Relaxed structures from a DFT study of B2H6 adsorbed on fluorinated wurtzite ZnO(10-10), with 11.9 F per nm²

They can include metastable forms and reference structures, such as a clean host or a free molecule. Learned potentials proposed many of the starting structures, and made any amorphous part.

A slab (B2F32H6O48Zn64), relaxed in r2SCAN+rVV10 with the first 72 atoms held:
152
Lattice="12.9027 0 0 0 10.3924 0 0 0 34" pbc="T T F"
F 0.228 5.084 5
F 6.679 5.086 5.002
F 0.231 10.291 5
F 6.679 10.28 5.001
F 3.348 4.795 5.56
F 9.8 4.792 5.567
F 3.35 9.99 5.565
F 9.803 9.985 5.575
Zn 5.143 0.086 6.165
Zn 11.598 0.092 6.163
Zn 5.142 5.278 6.165
Zn 11.596 5.282 6.166
Zn 1.609 5.006 6.352
Zn 8.059 5.004 6.354
Zn 1.609 10.204 6.354
Zn 8.057 10.197 6.355
O 4.894 1.881 6.752
O 11.345 1.885 6.753
O 4.891 7.072 6.755
O 11.343 7.074 6.755
F 1.657 1.815 6.924
F 8.106 1.809 6.923
F 1.655 7.01 6.924
F 8.105 7.008 6.924
Zn 6.365 2.623 7.646
Zn 12.816 2.628 7.646
O 0.067 4.546 7.565
O 6.515 4.541 7.564
Zn 6.362 7.818 7.645
Zn 12.815 7.821 7.645
O 0.065 9.74 7.562
O 6.511 9.736 7.564
Zn 3.394 2.386 7.68
Zn 9.843 2.387 7.68
Zn 3.392 7.582 7.68
Zn 9.842 7.583 7.68
F 2.96 4.326 7.984
F 9.396 4.321 7.989
F 2.952 9.521 7.987
F 9.393 9.515 7.994
Zn 0.012 5.168 9.414
Zn 6.463 5.165 9.413
Zn 0.011 10.362 9.412
Zn 6.462 10.361 9.413
O 0.015 1.943 9.505
O 6.466 1.941 9.506
O 0.015 7.141 9.506
O 6.466 7.138 9.506
O 3.229 1.921 9.574
O 9.68 1.92 9.573
O 3.228 7.118 9.574
O 9.68 7.115 9.574
Zn 3.212 5.186 9.766
Zn 9.664 5.185 9.766
Zn 3.213 10.382 9.767
Zn 9.664 10.382 9.767
Zn 1.595 2.583 10.441
Zn 4.875 2.57 10.447
Zn 8.046 2.583 10.441
Zn 11.327 2.569 10.447
Zn 1.595 7.781 10.441
Zn 4.876 7.765 10.447
Zn 8.047 7.78 10.441
Zn 11.326 7.766 10.447
O 1.552 4.545 10.519
O 4.884 4.542 10.481
O 8.002 4.544 10.52
O 11.336 4.541 10.481
O 1.551 9.742 10.519
O 4.884 9.737 10.481
O 8.002 9.741 10.52
O 11.336 9.738 10.481
O 1.549 1.967 12.309
O 4.894 1.953 12.344
O 8 1.959 12.312
O 11.346 1.955 12.343
Zn 4.903 5.181 12.345
Zn 11.365 5.182 12.341
O 1.55 7.165 12.311
O 7.997 7.155 12.316
O 11.345 7.156 12.347
Zn 4.91 10.369 12.347
Zn 11.354 10.372 12.346
Zn 1.564 0.005 12.369
Zn 1.565 5.202 12.372
Zn 8.018 5.19 12.377
O 4.895 7.155 12.351
Zn 8.02 10.386 12.379
Zn 3.218 2.609 13.039
Zn 9.667 2.603 13.046
Zn 3.217 7.803 13.051
Zn 9.663 7.785 13.061
O 3.23 4.546 13.199
O 9.698 4.542 13.189
O 3.23 9.742 13.198
O 9.689 9.725 13.203
O 0.011 4.559 13.342
O 6.453 4.557 13.334
O 6.461 9.726 13.33
O 0.009 9.753 13.337
Zn 0.016 2.588 13.421
Zn 6.466 2.587 13.427
Zn 0.016 7.783 13.426
Zn 6.47 7.757 13.451
F 9.437 1.73 14.825
F 2.946 1.774 14.828
F 2.966 6.947 14.837
F 9.4 6.936 14.851
Zn 3.393 4.996 15.094
Zn 9.868 4.997 15.083
Zn 3.378 10.223 15.083
Zn 9.865 10.168 15.096
Zn 6.366 0.011 15.184
Zn 12.821 0.06 15.186
Zn 6.367 5.232 15.206
Zn 12.814 5.246 15.198
O 6.516 1.927 15.264
O 0.072 1.976 15.273
O 0.074 7.163 15.275
O 6.511 7.151 15.324
F 8.126 4.318 15.716
F 8.128 9.618 15.85
F 1.665 4.441 15.894
F 1.663 9.629 15.881
O 4.873 4.455 16.027
O 11.331 4.506 16.076
O 4.851 9.727 16.05
O 11.348 9.713 16.074
Zn 8.081 2.386 16.426
Zn 1.619 2.443 16.478
Zn 1.627 7.631 16.468
Zn 8.057 7.623 16.535
Zn 5.148 2.674 16.635
Zn 11.595 2.709 16.656
Zn 5.128 7.947 16.659
Zn 11.617 7.924 16.668
F 3.358 2.205 17.263
F 9.803 2.221 17.264
F 3.362 7.41 17.272
F 9.824 7.484 17.285
H 7.88 5.729 17.664
F 0.233 2.547 17.825
F 6.716 2.594 17.799
F 0.255 7.739 17.829
F 6.676 8.1 17.828
H 5.977 5.472 18.45
B 7.152 5.549 18.608
H 7.574 4.472 19.224
H 7.434 6.417 19.541
B 7.928 5.348 20.146
H 9.111 5.43 20.186
H 7.264 5.143 21.108

A slab (B2F32H6O48Zn64), relaxed in r2SCAN+rVV10 with the first 72 atoms held:
152
Lattice="12.9027 0 0 0 10.3924 0 0 0 34" pbc="T T F"
F 0.228 5.084 5
F 6.679 5.086 5.002
F 0.231 10.291 5
F 6.679 10.28 5.001
F 3.348 4.795 5.56
F 9.8 4.792 5.567
F 3.35 9.99 5.565
F 9.803 9.985 5.575
Zn 5.143 0.086 6.165
Zn 11.598 0.092 6.163
Zn 5.142 5.278 6.165
Zn 11.596 5.282 6.166
Zn 1.609 5.006 6.352
Zn 8.059 5.004 6.354
Zn 1.609 10.204 6.354
Zn 8.057 10.197 6.355
O 4.894 1.881 6.752
O 11.345 1.885 6.753
O 4.891 7.072 6.755
O 11.343 7.074 6.755
F 1.657 1.815 6.924
F 8.106 1.809 6.923
F 1.655 7.01 6.924
F 8.105 7.008 6.924
Zn 6.365 2.623 7.646
Zn 12.816 2.628 7.646
O 0.067 4.546 7.565
O 6.515 4.541 7.564
Zn 6.362 7.818 7.645
Zn 12.815 7.821 7.645
O 0.065 9.74 7.562
O 6.511 9.736 7.564
Zn 3.394 2.386 7.68
Zn 9.843 2.387 7.68
Zn 3.392 7.582 7.68
Zn 9.842 7.583 7.68
F 2.96 4.326 7.984
F 9.396 4.321 7.989
F 2.952 9.521 7.987
F 9.393 9.515 7.994
Zn 0.012 5.168 9.414
Zn 6.463 5.165 9.413
Zn 0.011 10.362 9.412
Zn 6.462 10.361 9.413
O 0.015 1.943 9.505
O 6.466 1.941 9.506
O 0.015 7.141 9.506
O 6.466 7.138 9.506
O 3.229 1.921 9.574
O 9.68 1.92 9.573
O 3.228 7.118 9.574
O 9.68 7.115 9.574
Zn 3.212 5.186 9.766
Zn 9.664 5.185 9.766
Zn 3.213 10.382 9.767
Zn 9.664 10.382 9.767
Zn 1.595 2.583 10.441
Zn 4.875 2.57 10.447
Zn 8.046 2.583 10.441
Zn 11.327 2.569 10.447
Zn 1.595 7.781 10.441
Zn 4.876 7.765 10.447
Zn 8.047 7.78 10.441
Zn 11.326 7.766 10.447
O 1.552 4.545 10.519
O 4.884 4.542 10.481
O 8.002 4.544 10.52
O 11.336 4.541 10.481
O 1.551 9.742 10.519
O 4.884 9.737 10.481
O 8.002 9.741 10.52
O 11.336 9.738 10.481
O 1.551 1.967 12.311
O 4.894 1.959 12.349
O 7.997 1.957 12.316
O 11.346 1.96 12.347
Zn 4.907 5.173 12.347
Zn 11.353 5.175 12.347
O 4.891 7.149 12.343
O 1.548 7.164 12.309
O 8 7.155 12.312
O 11.345 7.151 12.344
Zn 4.901 10.377 12.344
Zn 11.369 10.378 12.34
Zn 1.571 0.004 12.375
Zn 1.563 5.201 12.37
Zn 8.02 5.19 12.379
Zn 8.019 10.384 12.378
Zn 3.216 7.805 13.043
Zn 9.666 7.801 13.047
Zn 3.216 2.607 13.054
Zn 9.663 2.585 13.061
O 3.229 4.545 13.2
O 9.688 4.526 13.203
O 3.234 9.742 13.211
O 9.701 9.739 13.187
O 6.46 4.532 13.328
O 0.009 4.558 13.338
O 0.015 9.753 13.34
O 6.451 9.751 13.332
Zn 0.017 2.588 13.426
Zn 6.469 2.563 13.446
Zn 0.015 7.782 13.424
Zn 6.463 7.78 13.423
F 2.966 1.751 14.838
F 9.428 6.92 14.822
F 2.945 6.965 14.829
F 9.407 1.74 14.855
Zn 3.374 5.021 15.087
Zn 9.858 4.965 15.098
Zn 3.408 10.196 15.106
Zn 9.875 10.193 15.082
Zn 6.376 0.036 15.199
Zn 12.824 0.049 15.195
Zn 6.356 5.205 15.183
Zn 12.817 5.258 15.188
O 0.072 1.967 15.275
O 6.51 1.956 15.314
O 6.502 7.123 15.26
O 0.07 7.173 15.277
F 8.133 9.495 15.687
F 1.658 4.432 15.885
F 8.119 4.425 15.856
F 1.673 9.638 15.892
O 4.847 4.52 16.052
O 11.344 4.514 16.072
O 4.888 9.68 16.06
O 11.338 9.705 16.072
Zn 8.078 7.571 16.412
Zn 1.619 2.435 16.472
Zn 8.044 2.428 16.534
Zn 1.617 7.641 16.478
Zn 5.15 7.884 16.64
Zn 5.123 2.742 16.666
Zn 11.609 2.724 16.664
Zn 11.593 7.913 16.668
F 3.351 2.212 17.274
F 9.81 2.302 17.289
F 3.359 7.413 17.26
F 9.799 7.414 17.261
H 7.666 0.483 17.571
F 0.241 2.536 17.83
F 6.665 2.853 17.835
F 0.234 7.747 17.829
F 6.723 7.786 17.794
B 7.649 0.216 18.746
H 10.118 10.121 18.712
H 8.188 9.429 18.909
H 6.628 0.265 19.345
H 8.57 0.918 19.349
B 9.175 10.133 19.435
H 9.243 9.844 20.584

A slab (B2F32H6O48Zn64), relaxed in r2SCAN+rVV10 with the first 72 atoms held:
152
Lattice="12.9027 0 0 0 10.3924 0 0 0 34" pbc="T T F"
F 0.228 5.084 5
F 6.679 5.086 5.002
F 0.231 10.291 5
F 6.679 10.28 5.001
F 3.348 4.795 5.56
F 9.8 4.792 5.567
F 3.35 9.99 5.565
F 9.803 9.985 5.575
Zn 5.143 0.086 6.165
Zn 11.598 0.092 6.163
Zn 5.142 5.278 6.165
Zn 11.596 5.282 6.166
Zn 1.609 5.006 6.352
Zn 8.059 5.004 6.354
Zn 1.609 10.204 6.354
Zn 8.057 10.197 6.355
O 4.894 1.881 6.752
O 11.345 1.885 6.753
O 4.891 7.072 6.755
O 11.343 7.074 6.755
F 1.657 1.815 6.924
F 8.106 1.809 6.923
F 1.655 7.01 6.924
F 8.105 7.008 6.924
Zn 6.365 2.623 7.646
Zn 12.816 2.628 7.646
O 0.067 4.546 7.565
O 6.515 4.541 7.564
Zn 6.362 7.818 7.645
Zn 12.815 7.821 7.645
O 0.065 9.74 7.562
O 6.511 9.736 7.564
Zn 3.394 2.386 7.68
Zn 9.843 2.387 7.68
Zn 3.392 7.582 7.68
Zn 9.842 7.583 7.68
F 2.96 4.326 7.984
F 9.396 4.321 7.989
F 2.952 9.521 7.987
F 9.393 9.515 7.994
Zn 0.012 5.168 9.414
Zn 6.463 5.165 9.413
Zn 0.011 10.362 9.412
Zn 6.462 10.361 9.413
O 0.015 1.943 9.505
O 6.466 1.941 9.506
O 0.015 7.141 9.506
O 6.466 7.138 9.506
O 3.229 1.921 9.574
O 9.68 1.92 9.573
O 3.228 7.118 9.574
O 9.68 7.115 9.574
Zn 3.212 5.186 9.766
Zn 9.664 5.185 9.766
Zn 3.213 10.382 9.767
Zn 9.664 10.382 9.767
Zn 1.595 2.583 10.441
Zn 4.875 2.57 10.447
Zn 8.046 2.583 10.441
Zn 11.327 2.569 10.447
Zn 1.595 7.781 10.441
Zn 4.876 7.765 10.447
Zn 8.047 7.78 10.441
Zn 11.326 7.766 10.447
O 1.552 4.545 10.519
O 4.884 4.542 10.481
O 8.002 4.544 10.52
O 11.336 4.541 10.481
O 1.551 9.742 10.519
O 4.884 9.737 10.481
O 8.002 9.741 10.52
O 11.336 9.738 10.481
O 1.545 1.959 12.317
O 4.892 1.96 12.348
O 8.002 1.967 12.312
Zn 4.903 5.176 12.345
Zn 11.361 5.172 12.347
O 11.344 7.149 12.342
O 1.55 7.154 12.31
O 4.895 7.152 12.344
O 8 7.165 12.309
Zn 4.912 10.378 12.342
Zn 11.353 10.377 12.345
Zn 8.019 0.004 12.375
O 11.346 1.959 12.351
Zn 1.571 5.188 12.379
Zn 8.014 5.202 12.368
Zn 1.567 10.387 12.377
Zn 3.216 7.801 13.046
Zn 9.669 7.808 13.039
Zn 3.211 2.586 13.066
Zn 9.668 2.606 13.053
O 3.239 4.527 13.204
O 9.68 4.546 13.195
O 3.245 9.739 13.192
O 9.684 9.743 13.208
O 0.01 4.527 13.326
O 6.461 4.556 13.335
O 0.002 9.753 13.334
O 6.462 9.758 13.343
Zn 6.467 2.586 13.425
Zn 0.015 7.782 13.419
Zn 6.467 7.788 13.42
Zn 0.018 2.559 13.454
F 9.42 1.75 14.839
F 2.981 6.928 14.822
F 9.408 6.976 14.829
F 2.942 1.735 14.856
Zn 3.417 4.976 15.096
Zn 9.825 5.028 15.078
Zn 3.408 10.189 15.089
Zn 9.853 10.192 15.105
Zn 12.818 0.035 15.204
Zn 6.359 0.051 15.2
Zn 12.815 5.202 15.18
Zn 6.374 5.262 15.181
O 0.054 1.954 15.328
O 6.523 1.969 15.276
O 0.058 7.12 15.253
O 6.525 7.177 15.272
F 1.667 9.503 15.724
F 1.677 4.427 15.839
F 8.113 4.433 15.878
F 8.118 9.643 15.896
O 11.296 4.537 16.048
O 11.333 9.653 16.046
O 4.901 4.532 16.076
O 4.876 9.698 16.073
Zn 1.619 7.568 16.427
Zn 1.603 2.437 16.541
Zn 8.077 2.436 16.467
Zn 8.061 7.646 16.481
Zn 11.584 7.852 16.612
Zn 5.17 2.743 16.668
Zn 11.574 2.758 16.665
Zn 5.134 7.901 16.657
F 9.808 2.22 17.274
F 3.376 2.322 17.283
F 3.342 7.409 17.26
F 9.798 7.405 17.265
H 1.372 0.582 17.62
F 6.707 2.55 17.83
F 0.224 2.954 17.812
F 0.238 7.734 17.794
F 6.674 7.743 17.827
B 1.311 0.27 18.784
H 11.718 0.548 18.791
H 0.448 9.691 18.899
H 0.661 1.188 19.439
H 2.311 10.372 19.353
B 12.634 0.244 19.487
H 12.488 10.32 20.621

A slab (B2F32H6O48Zn64), relaxed in r2SCAN+rVV10 with the first 72 atoms held:
152
Lattice="12.9027 0 0 0 10.3924 0 0 0 34" pbc="T T F"
F 0.228 5.084 5
F 6.679 5.086 5.002
F 0.231 10.291 5
F 6.679 10.28 5.001
F 3.348 4.795 5.56
F 9.8 4.792 5.567
F 3.35 9.99 5.565
F 9.803 9.985 5.575
Zn 5.143 0.086 6.165
Zn 11.598 0.092 6.163
Zn 5.142 5.278 6.165
Zn 11.596 5.282 6.166
Zn 1.609 5.006 6.352
Zn 8.059 5.004 6.354
Zn 1.609 10.204 6.354
Zn 8.057 10.197 6.355
O 4.894 1.881 6.752
O 11.345 1.885 6.753
O 4.891 7.072 6.755
O 11.343 7.074 6.755
F 1.657 1.815 6.924
F 8.106 1.809 6.923
F 1.655 7.01 6.924
F 8.105 7.008 6.924
Zn 6.365 2.623 7.646
Zn 12.816 2.628 7.646
O 0.067 4.546 7.565
O 6.515 4.541 7.564
Zn 6.362 7.818 7.645
Zn 12.815 7.821 7.645
O 0.065 9.74 7.562
O 6.511 9.736 7.564
Zn 3.394 2.386 7.68
Zn 9.843 2.387 7.68
Zn 3.392 7.582 7.68
Zn 9.842 7.583 7.68
F 2.96 4.326 7.984
F 9.396 4.321 7.989
F 2.952 9.521 7.987
F 9.393 9.515 7.994
Zn 0.012 5.168 9.414
Zn 6.463 5.165 9.413
Zn 0.011 10.362 9.412
Zn 6.462 10.361 9.413
O 0.015 1.943 9.505
O 6.466 1.941 9.506
O 0.015 7.141 9.506
O 6.466 7.138 9.506
O 3.229 1.921 9.574
O 9.68 1.92 9.573
O 3.228 7.118 9.574
O 9.68 7.115 9.574
Zn 3.212 5.186 9.766
Zn 9.664 5.185 9.766
Zn 3.213 10.382 9.767
Zn 9.664 10.382 9.767
Zn 1.595 2.583 10.441
Zn 4.875 2.57 10.447
Zn 8.046 2.583 10.441
Zn 11.327 2.569 10.447
Zn 1.595 7.781 10.441
Zn 4.876 7.765 10.447
Zn 8.047 7.78 10.441
Zn 11.326 7.766 10.447
O 1.552 4.545 10.519
O 4.884 4.542 10.481
O 8.002 4.544 10.52
O 11.336 4.541 10.481
O 1.551 9.742 10.519
O 4.884 9.737 10.481
O 8.002 9.741 10.52
O 11.336 9.738 10.481
O 1.551 1.968 12.312
O 7.997 1.958 12.317
O 11.344 1.96 12.348
Zn 4.91 5.172 12.347
Zn 11.353 5.176 12.346
O 4.893 7.148 12.342
O 1.549 7.165 12.309
O 8.002 7.153 12.31
O 11.346 7.151 12.343
Zn 4.901 10.377 12.345
Zn 11.364 10.378 12.342
Zn 1.568 0.005 12.374
O 4.895 1.959 12.35
Zn 1.564 5.203 12.367
Zn 8.022 5.187 12.38
Zn 8.019 10.386 12.377
Zn 3.218 7.808 13.039
Zn 9.667 7.8 13.046
Zn 3.217 2.607 13.052
Zn 9.662 2.585 13.067
O 3.229 4.546 13.195
O 9.691 4.526 13.205
O 3.232 9.743 13.208
O 9.696 9.738 13.192
O 6.461 4.527 13.327
O 0.01 4.557 13.334
O 0.011 9.759 13.343
O 6.453 9.752 13.333
Zn 0.017 2.587 13.425
Zn 0.015 7.789 13.42
Zn 6.466 7.781 13.419
Zn 6.47 2.559 13.453
F 2.97 1.75 14.838
F 9.431 6.926 14.823
F 2.955 6.976 14.829
F 9.394 1.734 14.857
Zn 3.375 5.029 15.079
Zn 9.866 4.973 15.098
Zn 3.401 10.192 15.105
Zn 9.859 10.187 15.09
Zn 6.367 0.034 15.202
Zn 12.81 0.052 15.201
Zn 6.363 5.202 15.181
Zn 12.827 5.264 15.179
O 0.073 1.97 15.276
O 6.508 1.953 15.326
O 6.508 7.121 15.254
O 0.075 7.179 15.271
F 8.118 9.501 15.722
F 8.127 4.426 15.844
F 1.662 4.433 15.877
F 1.667 9.645 15.896
O 4.845 4.533 16.047
O 4.882 9.656 16.047
O 11.355 4.537 16.075
O 11.328 9.697 16.073
Zn 8.07 7.566 16.425
Zn 1.627 2.436 16.467
Zn 8.054 2.433 16.544
Zn 1.611 7.647 16.481
Zn 5.135 7.856 16.617
Zn 11.624 2.748 16.669
Zn 5.122 2.753 16.661
Zn 11.586 7.901 16.657
F 3.358 2.215 17.274
F 9.829 2.335 17.283
F 3.348 7.405 17.264
F 9.794 7.412 17.26
H 7.863 0.58 17.62
F 0.259 2.553 17.83
F 6.669 2.929 17.818
F 0.223 7.742 17.827
F 6.692 7.729 17.796
B 7.838 0.278 18.789
H 5.332 0.433 18.831
H 7.025 9.659 18.926
H 8.859 0.044 19.344
H 7.153 1.169 19.446
B 6.272 0.182 19.517
H 6.16 10.262 20.656

A slab (B2F32H6O48Zn64), relaxed in r2SCAN+rVV10 with the first 72 atoms held:
152
Lattice="12.9027 0 0 0 10.3924 0 0 0 34" pbc="T T F"
F 0.228 5.084 5
F 6.679 5.086 5.002
F 0.231 10.291 5
F 6.679 10.28 5.001
F 3.348 4.795 5.56
F 9.8 4.792 5.567
F 3.35 9.99 5.565
F 9.803 9.985 5.575
Zn 5.143 0.086 6.165
Zn 11.598 0.092 6.163
Zn 5.142 5.278 6.165
Zn 11.596 5.282 6.166
Zn 1.609 5.006 6.352
Zn 8.059 5.004 6.354
Zn 1.609 10.204 6.354
Zn 8.057 10.197 6.355
O 4.894 1.881 6.752
O 11.345 1.885 6.753
O 4.891 7.072 6.755
O 11.343 7.074 6.755
F 1.657 1.815 6.924
F 8.106 1.809 6.923
F 1.655 7.01 6.924
F 8.105 7.008 6.924
Zn 6.365 2.623 7.646
Zn 12.816 2.628 7.646
O 0.067 4.546 7.565
O 6.515 4.541 7.564
Zn 6.362 7.818 7.645
Zn 12.815 7.821 7.645
O 0.065 9.74 7.562
O 6.511 9.736 7.564
Zn 3.394 2.386 7.68
Zn 9.843 2.387 7.68
Zn 3.392 7.582 7.68
Zn 9.842 7.583 7.68
F 2.96 4.326 7.984
F 9.396 4.321 7.989
F 2.952 9.521 7.987
F 9.393 9.515 7.994
Zn 0.012 5.168 9.414
Zn 6.463 5.165 9.413
Zn 0.011 10.362 9.412
Zn 6.462 10.361 9.413
O 0.015 1.943 9.505
O 6.466 1.941 9.506
O 0.015 7.141 9.506
O 6.466 7.138 9.506
O 3.229 1.921 9.574
O 9.68 1.92 9.573
O 3.228 7.118 9.574
O 9.68 7.115 9.574
Zn 3.212 5.186 9.766
Zn 9.664 5.185 9.766
Zn 3.213 10.382 9.767
Zn 9.664 10.382 9.767
Zn 1.595 2.583 10.441
Zn 4.875 2.57 10.447
Zn 8.046 2.583 10.441
Zn 11.327 2.569 10.447
Zn 1.595 7.781 10.441
Zn 4.876 7.765 10.447
Zn 8.047 7.78 10.441
Zn 11.326 7.766 10.447
O 1.552 4.545 10.519
O 4.884 4.542 10.481
O 8.002 4.544 10.52
O 11.336 4.541 10.481
O 1.551 9.742 10.519
O 4.884 9.737 10.481
O 8.002 9.741 10.52
O 11.336 9.738 10.481
Zn 11.33 0.007 12.34
O 4.884 1.95 12.337
O 1.536 1.954 12.305
O 8.026 1.988 12.328
Zn 4.888 5.172 12.34
O 4.892 7.141 12.321
O 8.041 7.136 12.341
O 11.381 7.133 12.313
O 1.589 7.156 12.307
Zn 4.904 10.373 12.337
Zn 8.033 0.022 12.375
O 11.295 1.981 12.361
Zn 1.568 5.194 12.37
Zn 8.031 5.159 12.395
Zn 11.329 5.158 12.368
Zn 1.545 10.385 12.372
Zn 3.207 2.602 13.027
Zn 3.24 7.81 13.055
Zn 9.712 7.753 13.065
Zn 9.651 2.689 13.155
O 3.226 4.537 13.217
O 3.224 9.747 13.187
O 9.682 9.7 13.179
O 0.014 4.529 13.307
O 6.433 4.53 13.301
O 9.69 4.632 13.333
O 6.465 9.716 13.298
O 12.882 9.746 13.341
Zn 6.463 2.563 13.433
Zn 12.9 2.566 13.41
Zn 6.463 7.749 13.386
Zn 0.035 7.772 13.366
F 9.38 1.618 14.826
F 2.933 1.778 14.822
F 3.124 6.963 14.861
F 10.033 7.235 14.974
Zn 3.416 4.954 15.109
Zn 9.84 10.073 15.07
Zn 3.358 10.241 15.071
Zn 12.78 0.045 15.196
O 6.433 1.842 15.246
Zn 6.38 5.16 15.184
Zn 12.797 5.171 15.158
O 0.205 7.084 15.196
O 6.399 7.097 15.224
Zn 6.287 10.335 15.155
O 0.05 1.952 15.267
Zn 9.729 5.15 15.325
F 8.046 4.047 15.508
F 1.644 9.614 15.835
F 1.671 4.412 15.883
F 8.078 9.512 15.856
O 11.317 4.465 16.038
O 4.794 9.617 16.026
O 4.889 4.444 16.081
O 11.31 9.673 16.109
Zn 8.039 2.265 16.425
Zn 1.684 7.609 16.422
Zn 11.739 7.864 16.401
Zn 1.587 2.425 16.48
Zn 7.782 7.639 16.544
Zn 5.127 2.637 16.639
Zn 11.555 2.686 16.638
Zn 4.969 7.803 16.565
F 8.752 6.064 16.837
F 9.785 2.138 17.253
F 3.325 2.166 17.258
F 3.298 7.247 17.347
H 10.948 6.727 17.58
F 0.315 7.927 17.74
F 6.678 2.416 17.796
F 0.193 2.517 17.821
F 6.422 7.827 17.872
H 9.104 8.751 17.998
B 10.817 7.101 18.735
H 10.931 8.396 18.909
H 9.534 7 19.008
B 9.608 8.311 18.992
H 11.445 6.535 19.559
H 9.302 8.72 20.059

A slab (B2F32H6O48Zn64), relaxed in r2SCAN+rVV10 with the first 72 atoms held:
152
Lattice="12.9027 0 0 0 10.3924 0 0 0 34" pbc="T T F"
F 0.228 5.084 5
F 6.679 5.086 5.002
F 0.231 10.291 5
F 6.679 10.28 5.001
F 3.348 4.795 5.56
F 9.8 4.792 5.567
F 3.35 9.99 5.565
F 9.803 9.985 5.575
Zn 5.143 0.086 6.165
Zn 11.598 0.092 6.163
Zn 5.142 5.278 6.165
Zn 11.596 5.282 6.166
Zn 1.609 5.006 6.352
Zn 8.059 5.004 6.354
Zn 1.609 10.204 6.354
Zn 8.057 10.197 6.355
O 4.894 1.881 6.752
O 11.345 1.885 6.753
O 4.891 7.072 6.755
O 11.343 7.074 6.755
F 1.657 1.815 6.924
F 8.106 1.809 6.923
F 1.655 7.01 6.924
F 8.105 7.008 6.924
Zn 6.365 2.623 7.646
Zn 12.816 2.628 7.646
O 0.067 4.546 7.565
O 6.515 4.541 7.564
Zn 6.362 7.818 7.645
Zn 12.815 7.821 7.645
O 0.065 9.74 7.562
O 6.511 9.736 7.564
Zn 3.394 2.386 7.68
Zn 9.843 2.387 7.68
Zn 3.392 7.582 7.68
Zn 9.842 7.583 7.68
F 2.96 4.326 7.984
F 9.396 4.321 7.989
F 2.952 9.521 7.987
F 9.393 9.515 7.994
Zn 0.012 5.168 9.414
Zn 6.463 5.165 9.413
Zn 0.011 10.362 9.412
Zn 6.462 10.361 9.413
O 0.015 1.943 9.505
O 6.466 1.941 9.506
O 0.015 7.141 9.506
O 6.466 7.138 9.506
O 3.229 1.921 9.574
O 9.68 1.92 9.573
O 3.228 7.118 9.574
O 9.68 7.115 9.574
Zn 3.212 5.186 9.766
Zn 9.664 5.185 9.766
Zn 3.213 10.382 9.767
Zn 9.664 10.382 9.767
Zn 1.595 2.583 10.441
Zn 4.875 2.57 10.447
Zn 8.046 2.583 10.441
Zn 11.327 2.569 10.447
Zn 1.595 7.781 10.441
Zn 4.876 7.765 10.447
Zn 8.047 7.78 10.441
Zn 11.326 7.766 10.447
O 1.552 4.545 10.519
O 4.884 4.542 10.481
O 8.002 4.544 10.52
O 11.336 4.541 10.481
O 1.551 9.742 10.519
O 4.884 9.737 10.481
O 8.002 9.741 10.52
O 11.336 9.738 10.481
O 7.995 1.931 12.294
O 1.53 1.986 12.326
O 4.889 1.96 12.336
O 11.369 1.953 12.337
Zn 11.374 5.195 12.342
O 1.539 7.124 12.298
O 4.886 7.138 12.341
O 8.027 7.189 12.326
Zn 4.915 10.383 12.326
Zn 1.579 0.024 12.354
Zn 1.549 5.159 12.397
Zn 4.899 5.163 12.352
Zn 8.011 5.229 12.357
O 11.315 7.164 12.352
Zn 8.055 10.358 12.401
Zn 11.331 10.369 12.355
Zn 9.671 2.599 12.966
Zn 3.199 7.776 13.038
Zn 3.212 2.598 13.055
O 9.686 4.538 13.141
Zn 9.671 7.829 13.141
O 3.233 4.533 13.213
O 0.016 9.676 13.239
O 3.243 9.718 13.155
O 6.474 4.541 13.322
O 6.455 9.742 13.314
O 9.712 9.771 13.344
Zn 6.473 2.57 13.412
O 12.883 4.604 13.431
Zn 0.015 7.709 13.427
Zn 6.455 7.776 13.411
Zn 12.895 2.621 13.481
F 3.05 1.702 14.823
F 9.426 1.938 14.793
F 2.882 6.912 14.813
F 9.419 6.863 14.885
Zn 9.779 4.903 15.017
Zn 3.488 10.149 15.036
Zn 0.061 10.352 15.026
Zn 3.38 4.983 15.119
Zn 6.313 0.029 15.169
Zn 6.384 5.214 15.179
O 6.527 7.131 15.245
O 0.105 1.88 15.259
O 6.463 1.94 15.256
Zn 12.851 5.28 15.337
O 0.01 7.23 15.325
Zn 9.811 10.366 15.261
F 1.755 9.578 15.733
F 1.668 4.266 15.81
F 8.064 9.635 15.777
F 8.11 4.322 15.871
O 11.273 4.41 16.015
O 4.884 4.538 16.068
O 4.893 9.604 16.071
O 11.445 10.012 16.154
Zn 1.65 2.261 16.44
Zn 8.031 7.678 16.433
Zn 8.026 2.31 16.468
Zn 1.624 7.654 16.503
Zn 5.141 2.744 16.657
Zn 5.133 7.809 16.661
Zn 11.665 8.109 16.791
Zn 11.689 1.458 16.946
F 9.518 1.293 17.124
F 3.355 7.286 17.246
F 9.756 7.942 17.186
F 3.383 2.244 17.268
B 11.058 4.123 17.392
H 0.466 5.632 17.436
H 11.353 2.93 17.742
F 0.531 1.5 17.827
F 6.685 2.593 17.818
H 11.502 6.436 17.78
F 6.676 7.639 17.814
F 0.402 8.403 17.781
H 9.986 4.37 17.876
H 12.013 4.497 18.247
B 12.407 5.731 18.191
H 12.694 5.927 19.332
